Relaxed surfaces of MnPt3 (Pm-3m)

Miller indices refer to the conventional cell with roughly a = 3.9 Å. A slab's termination, or an adsorbate's site, needn't be the most stable one. Unless it was free, the lattice is the bulk crystal's, which may come from another functional.

A (111) slab with O added as an adsorbate (Mn4OPt12, net moment 17.2 μB), relaxed in RPBE with the first 8 atoms held:
17
Lattice="5.5928 0 0 2.7964 4.8435 0 0 0 21.1298" pbc="T T F"
Mn 0 0 5.86
Pt 4.208 2.43 5.907
Pt 6.977 2.43 5.907
Pt 5.593 4.828 5.907
Mn 5.593 3.229 8.13
Pt 1.397 0.807 8.187
Pt 4.196 0.807 8.187
Pt 2.796 3.23 8.187
Pt 4.193 4.036 10.427
Pt 6.993 4.036 10.427
Mn 2.796 1.62 10.465
Pt 5.593 1.604 10.503
Pt 2.796 0.046 12.658
Pt 4.241 2.404 12.734
Pt 6.944 2.404 12.734
Mn 5.593 0.04 12.842
O 2.796 3.314 13.922

A (111) slab with CO added as an adsorbate (CMn4OPt12, net moment 18.2 μB), relaxed in RPBE with the first 8 atoms held:
18
Lattice="5.5928 0 0 2.7964 4.8435 0 0 0 21.1298" pbc="T T F"
Mn 0 0 5.86
Pt 4.208 2.43 5.907
Pt 6.977 2.43 5.907
Pt 5.593 4.828 5.907
Mn 5.593 3.229 8.13
Pt 1.397 0.807 8.187
Pt 4.196 0.807 8.187
Pt 2.796 3.23 8.187
Mn 2.796 1.615 10.517
Pt 5.593 1.62 10.453
Pt 4.199 4.034 10.453
Pt 6.986 4.034 10.453
Mn 0 0 12.7
Pt 2.796 0 12.806
Pt 1.398 2.422 12.806
Pt 4.195 2.422 12.806
C 2.796 1.614 14.19
O 2.797 1.615 15.382
